Relaxed structures from a DFT study of interstitial H in amorphous In-Ga-Zn oxide (In:Ga:Zn = 3:1:1)

They can include metastable forms and reference structures, such as a clean host or a free molecule. Learned potentials proposed many of the starting structures, and made any amorphous part.

A periodic cell (Ga14HIn42O98Zn14, charge +1), relaxed in r2SCAN:
169
Lattice="13.011 0 0 0 13.011 0 0 0 13.011" pbc="T T T"
Zn 1.095 8.157 0.126
O 5.13 9.766 0.159
In 6.152 0.814 0.448
In 1.35 2.832 0.434
O 12.598 9.394 0.55
O 2.59 4.615 0.648
Ga 3.638 10.82 0.821
In 8.87 11.334 0.802
In 11.183 3.37 0.901
Zn 6.6 8.702 0.9
In 4.375 3.499 0.987
O 12.838 0.311 1.061
O 6.203 5.072 1.089
In 7.599 3.467 1.326
Zn 10.939 8.718 1.329
In 0.244 11.308 1.273
O 9.458 4.559 1.549
O 2.24 11.82 1.543
O 10.067 1.647 1.557
O 4.867 12.332 1.569
O 8.096 9.601 1.716
O 7.7 12.844 1.722
O 5.838 2.334 1.837
O 10.772 11.324 1.785
O 12.99 3.241 1.917
O 1.368 7.495 1.939
O 2.681 2.236 2.058
Zn 11.301 0.301 2.158
In 2.181 5.711 2.348
O 3.449 9.629 2.463
O 5.931 7.724 2.558
In 3.194 0.28 2.656
Ga 5.774 5.897 2.715
O 4.097 5.036 2.877
Zn 8.839 1.174 2.966
O 10.545 8.705 3.166
In 6.3 12.228 3.248
O 7.958 3.086 3.306
O 0.194 10.476 3.283
In 1.69 9.017 3.377
Ga 4.853 8.983 3.381
In 1.159 2.647 3.655
In 8.142 8.85 3.715
In 10.939 10.688 3.794
In 9.667 4.247 3.884
O 11.431 5.317 3.855
O 6.117 10.239 3.887
O 1.514 4.688 3.974
O 8.71 6.713 3.999
O 11.705 12.782 4.025
Zn 10.625 7.067 4.13
O 4.686 0.226 4.166
O 1.658 0.546 4.228
O 7.783 0.278 4.439
O 6.127 5.33 4.419
O 8.947 10.7 4.393
O 9.957 2.189 4.521
In 4.363 4.292 4.92
O 1.352 7.601 4.885
In 0.48 11.938 4.898
In 0.107 5.743 5.076
O 4.222 8.609 5.08
In 7.702 2.258 5.229
O 3.125 2.594 5.236
O 0.011 2.539 5.514
In 11.327 1.134 5.624
Ga 4.449 1.256 5.627
O 1.684 10.309 5.56
In 7.553 6.187 5.716
O 7.245 8.377 5.701
Ga 8.357 11.846 5.704
O 8.546 4.229 5.772
O 11.773 7.335 5.759
O 11.848 10.601 5.809
O 5.691 2.625 5.973
In 5.64 9.856 6.077
H 2.411 10.408 6.213
In 0.029 8.928 6.331
O 6.598 11.752 6.313
In 1.668 1.4 6.424
O 3.567 5.517 6.372
In 2.965 7.527 6.352
O 9.889 12.707 6.458
O 0.104 0.013 6.785
O 3.481 0.399 6.968
O 0.673 5.25 7.01
O 10.898 4.787 7.082
O 8.929 10.518 7.249
O 8.06 2.037 7.312
Ga 9.458 3.638 7.324
Ga 10.704 10.954 7.299
O 6.502 5.418 7.432
O 8.93 6.769 7.37
O 10.806 2.206 7.495
In 12.515 3.574 7.522
O 3.935 10.401 7.547
In 11.014 6.744 7.616
O 1.415 8.178 7.626
In 8.204 8.688 7.705
In 2.493 4.57 7.894
O 11.317 9.088 7.897
In 6.438 3.344 7.962
O 4.31 7.558 8.01
O 1.448 2.726 8.067
O 6.352 9.536 8.122
Zn 6.719 11.481 8.227
In 9.479 0.741 8.323
Ga 3.605 12.103 8.313
Ga 5.06 5.959 8.494
O 4.484 4.143 8.738
Zn 0.004 12.604 8.752
O 8.517 4.056 8.889
Ga 4.59 9.167 8.915
O 11.004 11.986 8.859
O 1.945 12.021 9.191
O 8.04 12.478 9.248
O 5.2 12.224 9.319
In 8.059 5.997 9.361
O 11.925 6.931 9.548
O 12.334 3.758 9.634
O 2.357 5.816 9.567
In 1.422 7.709 9.641
O 8.817 7.917 9.685
Ga 11.575 8.787 9.677
O 6.342 2.47 9.925
Zn 6.512 0.567 10.022
O 6.101 6.363 9.956
O 3.327 1.798 10.071
O 2.997 9.045 10.118
O 12.738 0.906 10.16
In 1.298 2.337 10.175
O 9.495 1.653 10.279
O 0.205 9.382 10.327
Zn 11.27 2.341 10.358
In 9.453 11.64 10.545
O 5.42 9.24 10.608
Ga 4.659 2.9 10.669
Zn 8.18 3.118 10.792
O 10.505 9.782 10.822
In 1.929 10.785 10.921
In 12.588 5.341 11
O 8.107 5.046 11.46
In 5.792 11.046 11.485
O 1.201 3.953 11.557
In 8.717 8.621 11.611
Zn 3.336 0.562 11.684
In 2.748 5.506 11.661
O 0.998 6.84 11.687
O 4.604 4.39 11.752
Ga 4.023 8.718 11.832
O 6.668 12.834 11.772
Zn 12.064 10.177 11.878
O 8.008 10.531 11.862
O 3.677 11.716 11.918
In 6.056 5.964 12.013
O 0.258 11.67 11.986
O 1.527 1.264 12.13
Ga 12.791 0.488 12.168
O 11.576 1.999 12.296
O 4.152 6.975 12.31
O 10.051 12.396 12.339
O 4.565 1.897 12.444
O 11.197 4.913 12.449
Zn 9.593 1.241 12.537
O 7.929 2.289 12.654
O 7.436 7.375 12.747
O 2.48 9.516 12.7
In 9.383 5.902 12.925
O 10.209 7.785 12.855

A periodic cell (Ga14HIn42O98Zn14, charge +1), relaxed in HSE06:
169
Lattice="13.011 0 0 0 13.011 0 0 0 13.011" pbc="T T T"
Zn 1.105 8.153 0.119
O 5.123 9.773 0.168
In 1.376 2.856 0.439
In 6.154 0.815 0.461
O 12.612 9.405 0.538
O 2.625 4.619 0.65
Ga 3.639 10.828 0.822
In 8.854 11.32 0.815
In 11.191 3.337 0.875
Zn 6.594 8.689 0.918
O 12.826 0.267 1.042
In 4.392 3.503 0.996
O 6.197 5.068 1.092
In 7.608 3.48 1.332
Zn 10.963 8.704 1.326
In 0.278 11.297 1.26
O 9.479 4.537 1.529
O 2.253 11.841 1.527
O 10.08 1.635 1.571
O 4.864 12.351 1.579
O 8.08 9.603 1.741
O 7.682 12.827 1.729
O 5.858 2.348 1.825
O 10.737 11.318 1.799
O 12.984 3.195 1.895
O 1.403 7.488 1.932
O 2.682 2.241 2.064
Zn 11.305 0.268 2.154
In 2.203 5.708 2.346
O 5.857 7.723 2.547
O 3.428 9.653 2.486
In 3.187 0.289 2.659
Ga 5.76 5.901 2.713
O 4.093 5.034 2.907
Zn 8.819 1.147 2.954
O 10.643 8.705 3.168
O 7.992 3.064 3.3
O 0.223 10.497 3.272
In 6.279 12.235 3.259
In 1.672 9.009 3.364
Ga 4.831 8.998 3.396
In 1.15 2.649 3.65
In 8.111 8.896 3.746
In 10.957 10.678 3.793
In 9.73 4.143 3.891
O 1.441 4.695 3.917
O 11.395 5.311 3.898
O 6.109 10.246 3.889
O 8.674 6.838 4.011
O 11.715 12.765 4.038
Zn 10.595 7.07 4.138
O 4.674 0.242 4.162
O 1.657 0.558 4.226
O 7.763 0.271 4.448
O 6.15 5.326 4.402
O 8.973 10.694 4.411
O 9.957 2.133 4.538
In 4.4 4.303 4.944
O 1.344 7.619 4.88
In 0.489 11.942 4.899
In 0.104 5.76 5.071
O 4.215 8.63 5.097
In 7.712 2.253 5.23
O 3.132 2.622 5.24
O 0.004 2.526 5.506
In 11.339 1.107 5.642
Ga 4.437 1.275 5.62
O 1.661 10.319 5.588
O 8.587 4.232 5.746
In 7.569 6.195 5.698
O 7.212 8.388 5.733
Ga 8.361 11.838 5.708
O 11.777 7.325 5.774
O 11.85 10.594 5.816
O 5.702 2.622 5.965
In 5.635 9.855 6.096
H 2.388 10.419 6.232
O 3.527 5.534 6.332
In 2.96 7.543 6.348
In 0.023 8.925 6.335
O 6.609 11.728 6.316
In 1.666 1.421 6.418
O 9.879 12.703 6.474
O 0.116 0.022 6.778
O 3.471 0.414 6.956
O 0.667 5.22 6.977
O 10.888 4.787 7.175
O 8.061 2.055 7.307
Ga 9.448 3.637 7.33
O 8.935 10.5 7.258
Ga 10.703 10.944 7.305
O 6.488 5.409 7.37
O 8.919 6.783 7.377
O 10.806 2.203 7.49
In 12.512 3.572 7.528
In 11 6.755 7.616
O 1.404 8.155 7.618
O 3.938 10.408 7.55
In 8.181 8.69 7.71
In 2.49 4.588 7.876
O 11.328 9.081 7.903
In 6.432 3.358 7.96
O 4.293 7.554 8.021
O 1.456 2.741 8.06
O 6.343 9.537 8.139
Zn 6.715 11.483 8.234
In 9.472 0.743 8.323
Ga 3.607 12.114 8.3
Ga 5.087 5.967 8.463
O 4.481 4.173 8.688
Zn 0.014 12.605 8.75
O 8.474 4.07 8.874
Ga 4.58 9.172 8.914
O 11.002 11.98 8.86
O 1.956 12.01 9.185
O 5.197 12.248 9.294
O 8.053 12.474 9.259
In 8.086 6.004 9.374
O 12.374 3.741 9.645
O 2.299 5.795 9.564
O 11.897 6.919 9.553
In 1.433 7.71 9.634
O 8.801 7.925 9.692
Ga 11.578 8.774 9.68
O 6.329 2.47 9.916
O 6.128 6.334 9.931
Zn 6.51 0.56 10.026
O 3.319 1.827 10.094
O 2.988 9.044 10.115
O 12.774 0.911 10.161
In 1.302 2.364 10.175
O 9.498 1.677 10.253
O 0.21 9.365 10.318
Zn 11.288 2.321 10.353
In 9.449 11.613 10.544
O 5.393 9.268 10.611
Ga 4.67 2.886 10.703
Zn 8.176 3.12 10.79
O 10.511 9.77 10.826
In 1.945 10.786 10.91
In 12.61 5.338 10.988
O 8.136 5.064 11.459
In 5.791 11.042 11.512
O 1.216 3.961 11.573
In 2.755 5.505 11.645
In 8.708 8.608 11.619
Zn 3.327 0.572 11.699
O 4.614 4.401 11.737
O 1.005 6.834 11.678
Ga 4.018 8.727 11.832
O 6.634 12.834 11.783
Zn 12.086 10.182 11.859
O 8.003 10.513 11.866
O 3.677 11.72 11.914
In 6.058 5.972 11.994
O 0.282 11.671 11.961
O 1.527 1.29 12.145
Ga 12.817 0.488 12.165
O 11.562 1.965 12.289
O 4.154 6.975 12.264
O 9.998 12.377 12.337
O 11.234 4.899 12.443
Zn 9.588 1.227 12.544
O 4.572 1.906 12.46
O 7.939 2.302 12.664
O 7.404 7.386 12.727
O 2.486 9.522 12.695
In 9.427 5.874 12.912
O 10.177 7.771 12.874

A periodic cell (Ga14In42O98Zn14), relaxed in r2SCAN:
168
Lattice="13.011 0 0 0 13.011 0 0 0 13.011" pbc="T T T"
Zn 1.051 8.173 0.117
O 5.109 9.781 0.169
In 6.123 0.842 0.473
In 1.351 2.894 0.46
O 12.543 9.42 0.468
O 2.556 4.694 0.741
In 8.809 11.357 0.779
In 11.155 3.357 0.886
Zn 6.568 8.704 0.914
Ga 3.621 10.799 0.86
O 12.802 0.277 1.029
In 4.339 3.545 1.035
O 6.193 5.1 1.117
In 0.26 11.294 1.215
In 7.581 3.491 1.34
Zn 10.902 8.807 1.317
O 10.05 1.631 1.544
O 9.457 4.568 1.545
O 2.238 11.827 1.55
O 4.862 12.333 1.585
O 8.061 9.616 1.716
O 7.677 12.872 1.731
O 10.678 11.317 1.77
O 5.817 2.371 1.858
O 12.932 3.152 1.916
O 1.281 7.544 1.915
Zn 11.279 0.27 2.138
O 2.671 2.22 2.057
In 2.19 5.843 2.51
O 3.42 9.605 2.486
O 5.942 7.74 2.591
In 3.207 0.277 2.671
Ga 5.779 5.914 2.756
O 4.101 5.065 2.926
Zn 8.842 1.2 2.977
O 10.476 8.715 3.164
O 0.07 10.469 3.155
O 7.967 3.11 3.315
In 6.303 12.231 3.259
In 1.616 9.021 3.439
Ga 4.838 9 3.409
In 1.109 2.564 3.631
In 8.161 8.848 3.705
In 10.913 10.714 3.78
In 9.665 4.302 3.894
O 1.512 4.553 3.944
O 11.47 5.32 3.88
O 6.11 10.256 3.904
O 8.777 6.642 4.014
O 11.728 12.784 4.009
Zn 10.699 7.082 4.114
O 4.705 0.245 4.176
O 1.663 0.497 4.234
O 7.78 0.301 4.45
O 8.924 10.72 4.406
O 9.965 2.211 4.528
O 6.14 5.328 4.453
O 1.716 7.221 4.602
In 4.352 4.288 4.948
In 0.513 11.83 4.867
In 0.196 5.703 5.065
O 4.343 8.56 5.124
In 7.721 2.28 5.241
O 3.146 2.567 5.275
O 1.524 10.046 5.352
O 0.015 2.485 5.527
In 11.333 1.111 5.609
Ga 4.479 1.253 5.656
In 7.581 6.193 5.726
O 11.931 7.371 5.713
O 7.32 8.381 5.687
Ga 8.337 11.871 5.709
O 8.557 4.233 5.798
O 11.761 10.647 5.815
O 5.713 2.634 5.996
In 5.668 9.857 6.109
In 2.981 7.548 6.312
O 6.592 11.767 6.346
In 1.688 1.348 6.42
O 3.635 5.508 6.448
In 0.009 9.048 6.42
O 9.862 12.74 6.465
O 0.133 12.961 6.774
O 3.519 0.386 6.993
O 0.696 5.204 7.013
O 10.936 4.772 7.062
O 8.065 2.051 7.331
Ga 9.482 3.647 7.336
O 8.909 10.56 7.293
Ga 10.673 11.02 7.299
O 8.999 6.77 7.356
O 10.816 2.2 7.505
In 12.539 3.534 7.508
O 6.547 5.441 7.471
In 11.095 6.733 7.547
O 1.375 8.057 7.576
O 4.04 10.385 7.621
In 8.28 8.686 7.692
In 2.507 4.549 7.917
O 11.286 9.079 7.886
In 6.454 3.351 7.983
O 4.289 7.557 8.03
O 1.468 2.692 8.067
O 6.42 9.489 8.141
In 9.471 0.762 8.341
Zn 6.729 11.451 8.261
Ga 3.63 12.068 8.312
Ga 5.053 5.959 8.481
Zn 0.031 12.613 8.745
O 4.511 4.134 8.768
O 8.549 4.068 8.905
Ga 4.638 9.143 8.937
O 10.998 12.014 8.867
O 1.964 12.016 9.183
In 8.05 6.005 9.347
O 8.032 12.503 9.263
O 5.219 12.224 9.36
O 11.922 6.91 9.523
O 12.371 3.749 9.632
O 2.351 5.787 9.599
In 1.441 7.698 9.616
O 8.826 7.907 9.69
Ga 11.553 8.754 9.666
O 6.348 2.488 9.957
O 6.088 6.363 9.961
Zn 6.511 0.582 10.051
O 3.323 1.828 10.099
O 3 9.032 10.129
O 12.75 0.915 10.152
In 1.297 2.366 10.19
O 9.489 1.68 10.292
Zn 11.273 2.348 10.346
O 0.197 9.385 10.257
In 9.44 11.633 10.532
O 5.426 9.244 10.637
Ga 4.655 2.931 10.689
Zn 8.18 3.143 10.812
O 10.486 9.776 10.792
In 1.942 10.785 10.906
In 12.586 5.351 10.991
O 8.095 5.066 11.47
In 5.755 11.08 11.483
O 1.195 3.981 11.592
In 8.683 8.625 11.608
Zn 3.318 0.588 11.712
In 2.724 5.536 11.723
O 0.977 6.867 11.665
O 4.58 4.41 11.791
Ga 4.009 8.731 11.845
Zn 12.058 10.22 11.802
O 7.983 10.539 11.846
O 6.663 12.851 11.808
O 0.272 11.688 11.937
O 3.662 11.736 11.923
In 6.042 5.974 12.02
Ga 12.793 0.509 12.157
O 1.513 1.307 12.152
O 11.557 2.001 12.279
O 4.146 6.995 12.334
O 10.026 12.399 12.321
O 11.188 4.916 12.435
Zn 9.573 1.243 12.523
O 4.547 1.923 12.472
O 7.918 2.312 12.669
O 2.458 9.532 12.703
O 7.406 7.391 12.752
In 9.384 5.915 12.927
O 10.172 7.808 12.867

A periodic cell (Ga14In42O98Zn14), relaxed in HSE06:
168
Lattice="13.011 0 0 0 13.011 0 0 0 13.011" pbc="T T T"
Zn 1.067 8.169 0.119
O 5.101 9.791 0.174
In 6.124 0.844 0.483
In 1.374 2.911 0.465
O 12.558 9.427 0.459
O 2.592 4.691 0.738
In 8.793 11.34 0.791
In 11.165 3.326 0.861
Zn 6.56 8.695 0.932
Ga 3.624 10.806 0.864
O 12.792 0.233 1.007
In 4.359 3.545 1.029
O 6.183 5.093 1.121
In 0.299 11.282 1.2
In 7.59 3.504 1.348
Zn 10.93 8.786 1.313
O 9.478 4.545 1.527
O 2.254 11.857 1.525
O 10.066 1.621 1.562
O 4.861 12.354 1.595
O 8.036 9.624 1.745
O 7.658 12.855 1.737
O 5.834 2.384 1.845
O 10.64 11.32 1.791
O 12.931 3.112 1.893
O 1.331 7.545 1.919
Zn 11.287 0.238 2.133
O 2.672 2.225 2.063
In 2.201 5.833 2.502
O 3.406 9.648 2.513
O 5.854 7.737 2.572
In 3.201 0.288 2.672
Ga 5.756 5.919 2.752
Zn 8.819 1.16 2.958
O 4.088 5.064 2.961
O 0.101 10.488 3.138
O 10.556 8.719 3.158
O 8.004 3.079 3.308
In 6.282 12.233 3.268
In 1.614 9.024 3.447
Ga 4.818 9.017 3.425
In 1.103 2.57 3.627
In 8.147 8.887 3.737
In 10.935 10.701 3.778
In 9.742 4.168 3.902
O 1.424 4.571 3.886
O 11.424 5.316 3.922
O 6.103 10.263 3.91
O 8.719 6.803 4.02
O 11.741 12.768 4.024
Zn 10.652 7.082 4.123
O 4.695 0.263 4.171
O 1.664 0.508 4.232
O 6.162 5.324 4.432
O 8.957 10.707 4.434
O 7.763 0.287 4.457
O 9.969 2.145 4.549
O 1.692 7.24 4.62
In 0.519 11.835 4.867
In 4.394 4.298 4.972
In 0.185 5.725 5.064
O 4.316 8.591 5.138
In 7.73 2.267 5.239
O 3.155 2.598 5.279
O 1.494 10.049 5.351
O 0.011 2.475 5.52
In 11.351 1.077 5.632
Ga 4.468 1.27 5.648
In 7.593 6.203 5.705
O 11.917 7.362 5.728
O 7.273 8.395 5.729
Ga 8.342 11.859 5.718
O 8.6 4.237 5.761
O 11.764 10.643 5.827
O 5.726 2.629 5.99
In 5.66 9.855 6.126
In 2.974 7.552 6.313
O 6.603 11.745 6.349
In 1.686 1.369 6.414
O 3.615 5.518 6.428
In 0.001 9.037 6.417
O 9.855 12.734 6.484
O 0.146 12.973 6.768
O 3.508 0.399 6.98
O 0.697 5.175 6.98
O 10.931 4.775 7.136
O 8.073 2.07 7.321
Ga 9.477 3.647 7.334
O 8.915 10.54 7.308
Ga 10.671 11.006 7.308
O 6.538 5.43 7.419
O 8.985 6.785 7.359
O 10.819 2.198 7.5
In 12.538 3.535 7.515
In 11.072 6.744 7.553
O 1.37 8.053 7.573
O 4.043 10.393 7.623
In 8.246 8.687 7.699
In 2.503 4.563 7.905
O 11.3 9.07 7.891
In 6.457 3.362 7.98
O 4.277 7.551 8.043
O 1.472 2.706 8.063
O 6.407 9.498 8.166
In 9.468 0.765 8.342
Zn 6.725 11.458 8.268
Ga 3.632 12.079 8.3
Ga 5.077 5.963 8.455
O 4.51 4.154 8.737
Zn 0.041 12.613 8.745
O 8.518 4.081 8.885
Ga 4.628 9.149 8.937
O 10.996 12.007 8.871
O 1.973 12.004 9.176
O 5.215 12.247 9.341
O 8.046 12.502 9.273
In 8.072 6.01 9.351
O 11.889 6.898 9.529
O 12.401 3.739 9.641
O 2.3 5.772 9.595
In 1.453 7.703 9.61
O 8.807 7.911 9.694
Ga 11.557 8.743 9.668
O 6.34 2.488 9.944
O 6.114 6.333 9.938
Zn 6.514 0.577 10.059
O 3.314 1.858 10.116
O 2.991 9.036 10.128
O 12.781 0.921 10.152
In 1.299 2.389 10.19
O 9.492 1.704 10.266
Zn 11.289 2.332 10.344
O 0.2 9.364 10.254
In 9.434 11.605 10.534
O 5.399 9.27 10.64
Ga 4.664 2.933 10.695
Zn 8.178 3.145 10.812
O 10.492 9.764 10.796
In 1.96 10.79 10.898
In 12.608 5.35 10.979
O 8.124 5.082 11.47
In 5.748 11.079 11.503
O 1.208 3.988 11.604
In 8.673 8.61 11.613
Zn 3.316 0.604 11.723
In 2.731 5.535 11.707
O 0.986 6.861 11.661
O 4.591 4.421 11.774
Ga 4.004 8.74 11.847
Zn 12.081 10.218 11.785
O 7.979 10.519 11.849
O 6.636 12.848 11.82
O 0.293 11.687 11.913
O 3.663 11.745 11.912
In 6.044 5.985 12.001
Ga 12.817 0.507 12.152
O 1.514 1.331 12.164
O 11.545 1.969 12.273
O 4.146 6.995 12.289
O 9.973 12.381 12.321
O 11.228 4.904 12.434
Zn 9.568 1.228 12.532
O 4.56 1.936 12.478
O 7.931 2.325 12.682
O 7.371 7.405 12.733
O 2.465 9.541 12.701
In 9.427 5.885 12.913
O 10.14 7.792 12.883

A periodic cell (Ga14HIn42O98Zn14, charge +1), relaxed in r2SCAN:
169
Lattice="13.011 0 0 0 13.011 0 0 0 13.011" pbc="T T T"
Zn 1.057 8.152 0.095
O 5.098 9.783 0.147
O 12.558 9.401 0.43
In 6.128 0.864 0.496
In 1.339 2.904 0.548
In 8.556 11.344 0.648
O 2.535 4.697 0.786
Ga 3.677 10.857 0.842
In 11.132 3.414 0.857
Zn 6.514 8.649 0.901
O 12.336 12.853 0.894
In 4.337 3.557 1.06
O 6.167 5.096 1.114
In 0.484 11.178 1.107
H 11.019 11.762 1.168
Zn 10.861 8.87 1.273
In 7.572 3.5 1.374
O 2.305 12.005 1.407
O 9.436 4.594 1.55
O 10.128 1.676 1.605
O 10.469 11.064 1.612
O 4.913 12.329 1.61
O 7.961 9.626 1.697
O 7.687 12.899 1.751
O 5.809 2.383 1.894
O 1.352 7.593 1.898
O 12.828 2.696 1.999
O 2.701 2.23 2.099
Zn 11.79 0.919 2.357
O 5.78 7.735 2.528
O 3.394 9.769 2.522
In 2.25 5.91 2.553
In 3.282 0.29 2.697
Ga 5.752 5.922 2.746
Zn 8.915 1.143 2.982
O 4.098 5.026 2.981
O 10.525 8.778 3.147
O 0.106 10.53 3.095
O 8.024 3.06 3.316
In 6.349 12.225 3.293
In 1.614 9.027 3.443
Ga 4.802 9.049 3.398
In 8.169 8.913 3.708
In 10.952 10.782 3.718
In 1.288 2.563 3.771
O 1.32 4.58 3.775
O 11.435 5.351 3.836
In 9.735 4.212 3.891
O 6.129 10.246 3.907
O 8.736 6.794 3.977
O 11.792 12.833 3.972
Zn 10.669 7.115 4.057
O 4.755 0.261 4.199
O 1.737 0.456 4.263
O 6.202 5.327 4.415
O 8.961 10.786 4.353
O 7.818 0.304 4.463
O 10.048 2.175 4.531
O 1.745 7.186 4.561
In 0.548 11.825 4.87
In 4.462 4.284 5.001
In 0.162 5.711 5.047
O 4.314 8.59 5.112
In 7.723 2.278 5.233
O 3.13 2.593 5.278
O 1.51 10.02 5.343
O 0.075 2.452 5.584
In 11.383 1.092 5.665
Ga 4.477 1.266 5.664
In 7.616 6.216 5.692
O 11.924 7.374 5.682
O 7.302 8.409 5.708
Ga 8.36 11.868 5.717
O 8.597 4.236 5.758
O 11.769 10.669 5.777
O 5.712 2.647 5.996
In 5.665 9.851 6.114
In 2.979 7.534 6.295
O 6.604 11.763 6.333
O 3.654 5.5 6.449
In 13 9.047 6.417
In 1.7 1.315 6.525
O 9.888 12.745 6.474
O 0.135 12.933 6.794
O 3.555 0.409 7.024
O 10.96 4.771 7.042
O 0.731 5.168 6.963
O 8.067 2.057 7.312
Ga 9.495 3.656 7.317
O 8.995 6.768 7.333
O 8.922 10.558 7.254
Ga 10.686 11.024 7.279
O 6.553 5.418 7.419
O 10.827 2.209 7.519
In 12.556 3.541 7.535
In 11.082 6.737 7.516
O 1.363 8.028 7.546
O 4.047 10.385 7.635
In 8.272 8.69 7.681
In 2.521 4.53 7.92
O 11.278 9.082 7.857
In 6.473 3.344 8.015
O 4.274 7.539 8.028
O 1.466 2.684 8.129
O 6.422 9.497 8.161
In 9.467 0.779 8.339
Zn 6.73 11.46 8.25
Ga 3.657 12.068 8.328
Ga 5.075 5.945 8.434
O 4.519 4.125 8.759
Zn 0.025 12.588 8.781
O 8.551 4.06 8.885
Ga 4.639 9.119 8.934
O 11.009 12 8.865
O 1.976 12.024 9.157
O 8.039 12.504 9.248
In 8.066 5.994 9.336
O 5.243 12.231 9.383
O 11.904 6.894 9.497
O 2.261 5.721 9.62
In 1.43 7.67 9.59
Ga 11.532 8.736 9.64
O 12.366 3.737 9.664
O 8.856 7.892 9.661
O 6.1 6.34 9.929
O 6.337 2.472 9.992
Zn 6.578 0.575 10.112
O 2.984 9.002 10.128
O 12.726 0.901 10.183
O 3.26 1.831 10.183
O 0.19 9.358 10.201
O 9.469 1.681 10.285
In 1.247 2.378 10.261
Zn 11.243 2.345 10.368
In 9.456 11.618 10.498
O 5.402 9.212 10.636
Ga 4.64 2.896 10.727
Zn 8.188 3.129 10.85
O 10.49 9.769 10.782
In 1.971 10.767 10.854
In 12.575 5.363 10.987
In 5.722 11.081 11.415
O 8.098 5.05 11.464
In 8.666 8.604 11.573
O 1.139 3.967 11.684
In 2.696 5.517 11.743
O 0.967 6.861 11.66
O 7.927 10.501 11.732
Zn 3.247 0.591 11.8
O 4.553 4.396 11.8
Zn 12.1 10.185 11.752
Ga 3.988 8.725 11.857
O 0.323 11.658 11.852
O 3.671 11.745 11.9
O 6.687 12.812 11.869
In 6.021 5.958 11.991
Ga 12.73 0.45 12.149
O 1.428 1.273 12.283
O 11.54 1.997 12.302
O 4.125 6.982 12.328
O 9.904 12.38 12.325
O 4.53 1.911 12.512
O 11.191 4.969 12.464
Zn 9.594 1.222 12.643
O 7.934 2.301 12.717
O 7.392 7.367 12.731
O 2.438 9.565 12.714
In 9.342 5.942 12.942
O 10.144 7.825 12.854
